Relaxed structures: amorphous Hf95Si5 oxynitride with 50% N

A learned potential made each cell by melting and quenching, and DFT then relaxed it at 0 K.

A cell of the glass, with its volume free (Hf38N32O32Si2), relaxed in r2SCAN+rVV10:
104
Lattice="10.9322 0 0 0 10.9322 0 0 0 10.9322" pbc="T T T"
O 2.791 8.713 0
Hf 10.072 0.761 0.365
O 6.167 1.303 0.605
N 1.166 1.501 0.62
O 2.772 5.88 0.573
O 6.183 5.204 0.691
O 5.028 7.684 0.66
Hf 2.123 3.255 0.776
Hf 10.101 8.717 0.753
N 8.824 2.384 0.912
Hf 6.989 3.164 0.958
Hf 6.787 9.067 0.974
O 0.355 4.178 1.114
N 0.536 10.049 1.134
Hf 8.195 6.132 1.352
N 8.568 10.116 1.388
N 3.225 10.895 1.594
O 3.976 2.915 1.7
Hf 4.503 5.89 1.748
Hf 0.847 6.068 1.705
Hf 3.637 8.873 1.916
Hf 4.89 0.897 2.112
N 9.846 7.067 2.088
O 7.165 7.569 2.443
N 5.633 9.924 2.445
O 8.12 4.43 2.484
O 1.807 7.727 2.532
Hf 1.228 0.53 2.564
Hf 8.182 0.68 2.749
Hf 10.046 3.292 2.681
N 10.152 1.109 2.755
O 6.687 2.267 2.866
O 2.595 5.032 2.878
N 4.56 7.355 3.235
O 5.246 4.7 3.405
N 10.812 5.17 3.494
N 1.609 2.422 3.585
Hf 3.545 3.204 3.721
N 2.334 9.877 3.782
N 4.311 1.231 4.112
Si 1.622 8.362 4.054
Hf 6.214 8.579 4.108
Hf 9.6 6.853 4.209
Hf 7.053 3.97 4.418
O 0.002 8.552 4.407
N 7.696 0.042 4.721
N 9.148 2.982 4.651
Hf 1.428 5.247 4.764
Si 3.399 10.751 4.784
Hf 4.366 6.191 4.903
N 8.139 8.143 5.131
N 8.309 5.468 5.183
N 2.332 7.205 5.157
N 4.735 9.782 5.242
O 3.295 4.432 5.322
Hf 5.815 0.642 5.553
Hf 1.031 1.866 5.606
Hf 9.419 9.632 5.741
N 5.572 7.508 5.849
N 6.541 2.513 5.932
O 5.847 4.977 5.901
O 10.829 6.328 5.905
N 2.596 0.577 6.048
N 10.441 0.626 6
Hf 8.589 1.578 6.019
N 0.804 3.863 6.111
Hf 9.778 4.435 6.246
Hf 7.308 6.672 6.565
Hf 1.412 7.67 7.035
O 0.031 9.116 7.13
Hf 4.87 8.957 7.226
O 8.692 3.096 7.343
N 8.527 10.433 7.433
Hf 5.761 3.595 7.516
N 5.183 0.217 7.581
O 3.784 3.071 7.7
O 1.218 1.983 7.761
Hf 3.115 1.083 7.955
N 3.145 8.315 7.975
Hf 10.739 0.134 8.105
Hf 1.681 4.037 8.076
O 6.967 5.174 8.075
N 8.881 7.122 8.124
N 1.491 6.154 8.449
O 6.372 7.965 8.352
O 10.486 4.319 8.471
Hf 8.221 9.027 8.821
O 1.679 10.704 8.825
N 6.708 2.728 9.325
O 4.645 5.953 9.319
Hf 10.149 6.116 9.327
N 9.867 1.449 9.4
Hf 8.825 3.161 9.383
Hf 5.887 0.817 9.519
Hf 6.596 6.251 9.664
Hf 3.026 7.022 9.686
O 9.895 9.671 9.822
O 3.899 0.799 9.898
O 2.324 3.559 9.852
O 6.773 10.011 10.035
N 8.618 5.098 10.451
O 0.243 7.07 10.816
O 7.88 7.654 10.777
Hf 2.206 10.656 10.758

A cell of the glass, with its volume free (Hf38N32O32Si2), relaxed in r2SCAN+rVV10:
104
Lattice="10.9647 0 0 0 10.9647 0 0 0 10.9647" pbc="T T T"
N 9.058 3.067 0.055
N 8.755 8.401 0.058
Hf 2.246 7.825 0.201
Hf 9.921 10.248 0.154
Si 7.272 0.425 0.445
Hf 2.286 4.887 0.528
N 6.668 4.655 0.557
O 3.578 9.358 0.725
N 6.029 10.225 0.747
Hf 10.936 2.416 0.756
N 6.626 1.871 1.144
Hf 10.074 6.858 1.117
Hf 2.184 0.029 1.191
O 4.096 3.867 1.163
N 1.068 6.499 1.388
O 1.963 2.015 1.474
N 3.619 6.688 1.467
O 0.035 0.42 1.577
Hf 7.495 8.888 1.607
N 8.42 10.831 1.685
O 6.09 7.408 1.837
Hf 5.372 5.488 1.927
Hf 8.074 3.392 1.988
O 10.38 8.793 2.077
O 9.201 5.43 2.153
O 3.902 0.701 2.31
Hf 4.455 8.513 2.365
O 1.687 4.237 2.502
O 1.995 9.333 2.489
N 10.007 2.743 2.614
Hf 5.947 0.711 2.772
Hf 3.249 2.77 2.882
Si 0.551 9.055 3.235
Hf 9.597 0.678 3.288
N 6.859 4.728 3.262
Hf 2.28 6.252 3.264
O 8.187 7.952 3.321
O 6.069 9.683 3.395
O 7.727 1.814 3.581
O 4.105 4.769 3.575
N 5.073 2.205 4.04
Hf 8.259 6.034 3.961
O 0.808 7.601 3.973
N 3.721 7.656 4.03
Hf 0.101 3.704 4.123
N 0.21 10.428 4.199
N 2.227 2.432 4.751
Hf 5.625 4.051 4.811
N 1.496 5.204 4.896
Hf 7.487 8.86 5.023
N 8.46 10.661 4.958
O 10.446 1.954 5.089
N 9.746 5.096 5.114
O 3.09 10.59 5.344
Hf 1.146 0.723 5.418
O 9.835 8.255 5.592
Hf 4.164 1.284 5.694
N 7.303 6.629 5.734
Hf 3.686 8.62 5.704
Hf 7.83 1.56 5.781
Hf 0.273 6.725 5.833
O 5.666 8.99 5.946
O 7.33 3.594 5.997
Hf 2.368 3.952 6.307
N 4.4 3.785 6.46
O 1.847 8.039 6.534
N 6.009 1.046 6.688
Hf 9.734 9.974 6.653
Hf 8.48 5.125 6.847
O 4.378 7.056 7.099
O 0.691 10.827 7.145
N 8.778 0.824 7.406
O 3.189 1.6 7.447
O 1.48 5.628 7.366
N 8.012 8.994 7.413
Hf 6.306 7.678 7.53
O 10.069 6.47 7.571
O 1.118 3.177 7.718
Hf 5.243 2.633 8
Hf 2.721 7.086 8.163
N 9.395 3.932 8.335
Hf 6.991 10.746 8.265
O 7.529 6.313 8.568
N 5.736 9.162 8.827
O 10.381 9.265 8.791
Hf 0.214 4.933 8.878
Hf 9.11 7.701 9.048
Hf 1.309 10.191 9.039
Hf 9.308 1.926 9.093
N 6.709 3.416 9.085
Hf 2.114 2.229 9.25
N 2.81 8.822 9.184
O 5.475 0.971 9.435
O 3.879 3.206 9.53
N 0.035 1.045 9.907
N 2.174 6.164 9.892
N 8.175 0.319 9.99
Hf 8.133 4.666 10.013
N 2.713 0.43 10.129
Hf 4.535 10.187 10.066
N 9.877 6.065 10.186
N 1.044 3.675 10.41
Hf 5.556 3.066 10.815
O 0.891 9.448 10.961

A cell of the glass, with its volume free (Hf38N32O32Si2), relaxed in r2SCAN+rVV10:
104
Lattice="10.8877 0 0 0 10.8877 0 0 0 10.8877" pbc="T T T"
Hf 3.258 0.94 0.157
O 0.786 5.952 0.203
O 10.319 3.065 0.316
Hf 8.524 4.633 0.256
Hf 5.292 6.467 0.351
N 2.228 2.968 0.46
Hf 6.947 1.746 0.633
Si 3.844 3.658 0.55
Hf 10.205 7.466 0.79
O 5.271 2.947 1.241
N 1.371 0.383 1.347
N 6.263 8.657 1.276
Hf 10.154 10.669 1.371
N 8.967 6.095 1.708
Hf 0.718 2.398 1.788
Hf 2.116 5.946 1.791
N 3.658 7.346 1.787
Hf 2.634 9.248 1.756
N 3.941 0.066 2.149
N 7.782 3.466 2.063
N 3.603 4.469 2.132
O 0.991 7.978 2.096
N 9.315 8.86 2.081
O 6.155 6.066 2.185
O 7.112 0.691 2.419
N 9.909 1.37 2.649
O 0.666 4.41 2.624
Hf 5.713 10.179 2.708
Hf 7.631 7.519 2.794
Hf 5.73 4.188 2.899
Hf 9.548 4.925 3.377
Hf 8.012 2.128 3.64
O 1.576 2.226 3.689
O 2.285 6.143 3.805
Hf 10.619 8.566 3.794
Hf 2.897 0.648 3.9
Hf 4.169 7.182 3.856
O 3.174 9.147 3.896
O 5.981 8.427 3.951
Hf 2.762 4.008 4.092
O 4.014 2.39 4.249
N 10.45 6.529 4.202
N 7.739 5.804 4.41
N 0.809 10.39 4.394
Hf 10.694 1.272 4.549
N 4.67 5.221 4.511
O 5.681 0.054 4.637
O 9.568 3.243 4.578
N 6.477 3.072 4.68
N 8.663 8.693 4.758
N 8.873 0.515 5.426
Hf 1.15 6.344 5.571
Hf 6.93 9.631 5.614
O 1.554 4.331 5.685
Hf 6.221 4.912 5.79
Hf 8.889 6.861 5.81
O 3.177 7.417 5.819
N 0.497 8.277 5.843
N 3.201 0.379 5.906
Hf 2.29 9.342 5.894
Hf 5.185 1.817 5.96
O 0.555 2.001 6.272
Hf 10.064 9.773 6.529
N 10.418 5.746 6.754
N 6.235 8.176 6.824
O 6.754 0.651 6.892
Si 8.356 1.155 6.94
O 3.528 2.594 7.119
Hf 10.71 3.733 7.11
N 5.932 3.386 7.337
O 4.707 5.631 7.34
O 7.618 5.809 7.283
Hf 2.026 1.283 7.42
N 8.832 2.736 7.436
O 0.984 10.315 7.437
Hf 4.464 7.591 7.541
N 9.13 8.271 7.603
O 3.231 9.158 7.788
N 9.28 0.237 8.093
Hf 4.067 4.021 8.399
Hf 7.497 4.044 8.415
O 2.052 4.537 8.459
Hf 10.398 6.716 8.578
O 0.511 2.462 8.73
Hf 7.245 7.309 8.769
O 1.252 7.555 8.831
N 9.888 4.695 9.204
O 2.385 0.602 9.275
Hf 1.831 9.429 9.27
O 7.084 9.389 9.302
Hf 9.512 1.929 9.505
N 5.196 7.587 9.509
Hf 9.013 9.659 9.515
O 4.208 2.714 9.974
Hf 0.921 4.124 10.032
N 9.027 7.488 10.02
N 7.766 2.88 10.082
N 6.947 5.544 10.089
O 3.949 5.092 10.519
O 0.036 9.449 10.521
Hf 5.456 9.431 10.486
N 3.284 9.568 10.736
O 5.462 0.551 10.821
N 8.818 0.445 10.853

A cell of the glass, with its volume free (Hf38N32O32Si2), relaxed in r2SCAN+rVV10:
104
Lattice="10.9474 0 0 0 10.9474 0 0 0 10.9474" pbc="T T T"
O 1.427 3.122 0.04
N 0.489 7.837 0.068
N 3.394 8.301 0.204
O 8.813 7.439 0.329
O 3.5 1.683 0.536
O 9.613 2.315 0.617
O 4.351 4.21 1.106
N 8.354 4.466 1.058
Hf 2.034 6.762 1.111
O 8.765 10.677 1.154
N 5.816 6.872 1.284
Hf 10.683 0.625 1.351
N 6.556 1.87 1.394
Hf 10.609 4.035 1.422
O 6.264 10.167 1.641
Hf 7.783 6.306 1.736
Hf 4.757 8.701 1.671
N 1.549 10.465 1.669
Hf 2.615 3.255 1.77
Hf 10.232 8.092 1.852
N 1.476 4.932 2.147
Hf 7.703 3.135 2.619
O 9.869 6.132 2.568
O 3.509 7.233 2.618
N 0.797 2.007 2.651
O 1.037 7.697 2.724
Hf 5.33 0.846 2.826
O 8.349 8.108 2.949
N 10.227 9.912 2.926
O 3.978 10.178 3.02
Hf 8.066 10.219 3.051
N 3.641 2.037 3.229
O 9.682 3.664 3.291
Hf 2.209 0.429 3.365
N 7.003 5.252 3.375
Hf 5.233 6.408 3.468
N 8.657 1.315 3.815
N 5.951 8.26 3.855
N 6.286 2.901 4.228
O 3.728 5.155 4.229
Hf 2.189 7.073 4.28
Hf 10.522 1.968 4.37
Hf 10.268 5.268 4.44
N 6.338 10.918 4.368
Si 10.757 9.677 4.534
Hf 4.283 3.348 4.692
N 0.647 0.206 4.923
Hf 7.614 7.748 5.056
O 9.226 9.346 5.185
Hf 4.936 9.44 5.316
Hf 7.263 1.465 5.433
Hf 6.979 4.678 5.433
N 1.075 5.779 5.394
N 0.845 8.558 5.404
O 3.278 10.92 5.425
O 6.058 6.439 5.637
N 3.643 7.712 5.551
N 8.774 5.834 5.715
N 10.586 3.483 5.815
N 2.867 2.625 5.934
Si 3.619 1.217 6.557
Hf 1.517 3.986 6.576
O 5.092 4.376 6.571
N 7.088 8.922 6.642
Hf 1.61 10.148 6.688
N 5.313 1.418 6.789
O 8.197 0.498 6.945
N 7.58 3.32 6.865
Hf 4.405 6.353 6.964
Hf 0.975 7.083 7.117
Hf 8.948 9.458 7.336
Hf 9.355 4.343 7.406
N 4.7 9.757 7.352
O 10.762 10.672 7.507
O 2.602 5.541 7.608
O 2.543 0.739 7.7
O 10.138 7.915 8.009
Hf 6.372 10.731 7.978
Hf 5.824 3.063 8.051
N 0.12 5.469 8.114
O 2.055 8.601 8.056
O 1.429 2.985 8.376
O 9.528 2.842 8.833
N 4.859 6.978 8.808
Hf 9.896 0.845 8.934
O 4.037 2.656 9.137
O 8.572 5.314 9.117
Hf 4.116 8.92 9.085
N 8.438 10.342 9.229
N 6.733 1.698 9.528
Hf 1.43 4.634 9.517
Hf 2.357 1.543 9.708
Hf 9.931 6.785 9.735
O 5.783 9.934 9.844
O 3.087 10.607 9.83
N 6.099 4.315 9.888
Hf 8.102 3.612 10.199
N 0.438 0.413 10.262
O 2.849 5.652 10.485
Hf 4.923 5.891 10.57
O 10.829 5.211 10.723
Hf 7.193 0.088 10.844
Hf 1.651 9.628 10.841
Hf 5.169 2.682 10.944

A cell of the glass, with its volume free (Hf38N32O32Si2), relaxed in r2SCAN+rVV10:
104
Lattice="10.8777 0 0 0 10.8777 0 0 0 10.8777" pbc="T T T"
O 8.861 0.586 0.02
O 5.772 0.981 0.138
N 3.774 5.211 0.166
N 0.729 2.816 0.277
O 0.152 5.305 0.264
Hf 5.485 9.747 0.413
Hf 2.189 9.163 0.466
N 5.967 3.554 0.802
O 8.793 3.603 0.974
O 3.242 1.774 1.106
O 7.262 9.061 1.115
Hf 10.454 7.174 1.23
N 8.425 6.428 1.304
N 4.048 8.723 1.329
Hf 4.286 6.717 1.491
N 2.057 6.984 1.456
Hf 1.291 1.34 1.746
Hf 10.608 4.056 1.88
Hf 8.566 10.85 1.94
O 7.295 1.587 2.046
Hf 5.064 1.833 2.033
Hf 7.269 4.694 1.995
N 9.829 8.972 2.005
O 5.247 10.739 2.342
N 6.093 6.391 2.44
N 1.927 10.235 2.457
N 10.282 0.786 2.793
Hf 7.654 7.875 2.832
N 10.835 5.871 2.858
N 1.045 2.981 3.064
Hf 3.745 9.579 3.131
O 3.572 5.042 3.443
Hf 0.165 9.771 3.391
Hf 1.919 6.459 3.475
O 7.849 9.871 3.558
O 3.981 2 3.924
O 9.382 3.802 3.863
O 6.51 4.184 3.858
N 3.773 7.565 3.856
O 8.942 7.23 4.237
O 0.961 8.105 4.283
Hf 2.525 3.469 4.398
Hf 5.306 6.033 4.359
Hf 10.624 1.974 4.48
Hf 10.097 5.658 4.827
N 6.412 7.89 4.794
N 4.565 10.171 4.954
Hf 6.577 10.214 5.016
N 1.226 5.139 5.129
Hf 7.81 3.327 5.238
O 7.105 1.288 5.318
O 10.746 10.497 5.372
N 1.528 1.799 5.52
Hf 3.453 0.851 5.815
Hf 3.989 8.26 5.881
N 8.23 5.29 6.085
Hf 7.982 7.389 6.146
N 9.435 2.177 6.182
O 3.358 3.869 6.242
Hf 0.625 8.704 6.237
O 2.51 9.885 6.235
O 4.734 6.275 6.372
N 10.066 7.312 6.63
O 6.664 3.434 6.931
N 2.284 7.536 6.948
N 7.435 9.816 6.867
Hf 2.042 5.521 7.023
Hf 0.445 0.91 7.212
N 4.767 1.502 7.182
Hf 7.993 1.044 7.279
Hf 4.741 3.524 7.602
N 4.765 8.838 7.735
Si 6.459 8.984 8.012
O 2.364 0.683 8.052
Hf 7.659 4.872 8.144
N 6.941 7.286 8.117
N 0.503 9.587 8.11
O 9.599 0.528 8.328
Hf 2.676 9.405 8.347
O 0.743 2.498 8.547
O 3.422 5.208 8.467
N 0.72 5.458 8.623
Hf 4.792 6.759 8.711
Hf 10.387 7.281 8.729
O 6.935 1.59 8.903
Hf 5.06 0.715 9.046
O 8.652 3.349 9.147
N 5.862 4.808 9.147
O 8.958 5.89 9.366
O 6.433 9.895 9.386
O 4.184 2.766 9.563
Hf 10.567 3.899 9.628
O 3.113 7.711 9.61
N 9.081 8.518 9.83
Hf 2.134 1.666 9.931
Hf 10.252 10.171 9.855
N 3.637 10.399 10.026
Hf 2.002 6.092 10.323
Hf 7.669 7.313 10.412
N 0.698 7.988 10.371
Si 4.908 4.131 10.453
O 5.587 7.459 10.562
N 1.089 0.089 10.798
Hf 7.596 2.183 10.783

A cell of the glass, with its volume free (Hf38N32O32Si2), relaxed in r2SCAN+rVV10:
104
Lattice="10.8702 0 0 0 10.8702 0 0 0 10.8702" pbc="T T T"
N 9.831 1.062 0.033
O 7.369 2.832 0.295
N 8.438 7.82 0.306
O 5.826 0.87 0.422
Hf 9.379 3.233 0.362
N 6.336 5.677 0.452
N 5.121 9.058 0.539
N 4.01 3.581 0.693
O 3.198 6.053 0.726
Hf 3.385 8.037 1.039
Hf 0.62 0.04 1.126
O 9.392 5.367 1.094
Si 5.925 10.306 1.288
O 7.619 10.36 1.435
O 1.125 4.133 1.601
O 2.976 1.147 1.717
O 0.35 6.994 1.778
Hf 7.721 6.493 1.859
Hf 4.681 5.13 2.033
N 2.077 9.393 1.97
Hf 7.17 1.79 2.101
O 10.181 9.677 2.151
O 0.511 1.464 2.501
N 8.938 3.225 2.564
O 4.185 7.129 2.682
N 5.537 0.108 2.8
Hf 2.227 2.84 2.801
Hf 10.702 5.186 2.831
O 7.2 8.17 2.974
N 6.116 3.014 3.186
N 6.328 5.721 3.236
Hf 0.655 8.413 3.298
Hf 8.518 9.615 3.345
Hf 3.139 10.59 3.305
O 8.409 0.811 3.643
N 3.521 4.233 3.676
O 8.966 5.861 3.794
Hf 10.172 2.227 3.942
Hf 7.5 4.233 4.049
O 0.993 6.524 4.091
N 0.71 3.719 4.167
Hf 5.526 7.385 4.208
O 2.653 1.422 4.286
Si 5.668 10.539 4.434
N 4.48 9.341 4.46
N 9.841 8.594 4.587
O 1.794 9.469 4.687
Hf 4.825 3.048 4.889
Hf 2.364 5.452 5.022
O 7.137 9.927 4.971
O 10.813 0.687 5.198
N 5.629 1.107 5.335
O 8.645 2.845 5.412
N 4.038 6.623 5.555
Hf 7.747 1.031 5.693
Hf 8.913 6.934 5.697
N 6.243 4.246 5.826
N 6.939 7.295 5.974
Hf 1.552 1.413 6.237
Hf 3.447 9.01 6.263
Hf 10.709 9.651 6.377
N 3.56 2.6 6.494
O 3.069 0.069 6.667
O 9.249 5.17 6.736
O 8.813 10.621 6.753
N 1.627 5.383 6.956
Hf 5.497 6.219 7.164
O 9.381 8.194 7.185
N 5.468 9.9 7.225
Hf 7.752 3.812 7.287
N 1.555 8.516 7.311
Hf 7.381 9.213 7.318
Hf 4.792 1.031 7.402
O 7.014 1.786 7.434
N 0.751 2.936 7.443
N 0.612 0.203 7.798
Hf 2.742 3.741 7.838
O 4.206 7.827 7.815
Hf 10.764 4.837 8.238
Hf 2.431 6.791 8.249
N 6.699 5.05 8.493
O 6.508 7.77 8.635
N 3.934 5.252 8.717
O 8.668 2.957 8.97
Hf 1.504 9.706 9.082
O 3.959 0.035 9.19
Hf 0.507 1.863 9.228
N 5.258 2.324 9.166
O 9.372 6.03 9.279
Hf 4.973 9.172 9.258
N 7.444 10.284 9.287
Hf 7.185 1.53 9.523
N 2.413 2.744 9.597
N 1.114 6.106 9.63
Hf 7.506 6.5 9.772
Hf 5.307 4.264 9.931
O 3.007 8.4 9.885
N 0.058 3.756 10.038
N 10.846 9.111 10.307
O 1.737 0.46 10.373
Hf 3.741 1.588 10.663
Hf 2.067 4.525 10.746
Hf 8.875 9.859 10.684
Hf 10.449 7.077 10.751
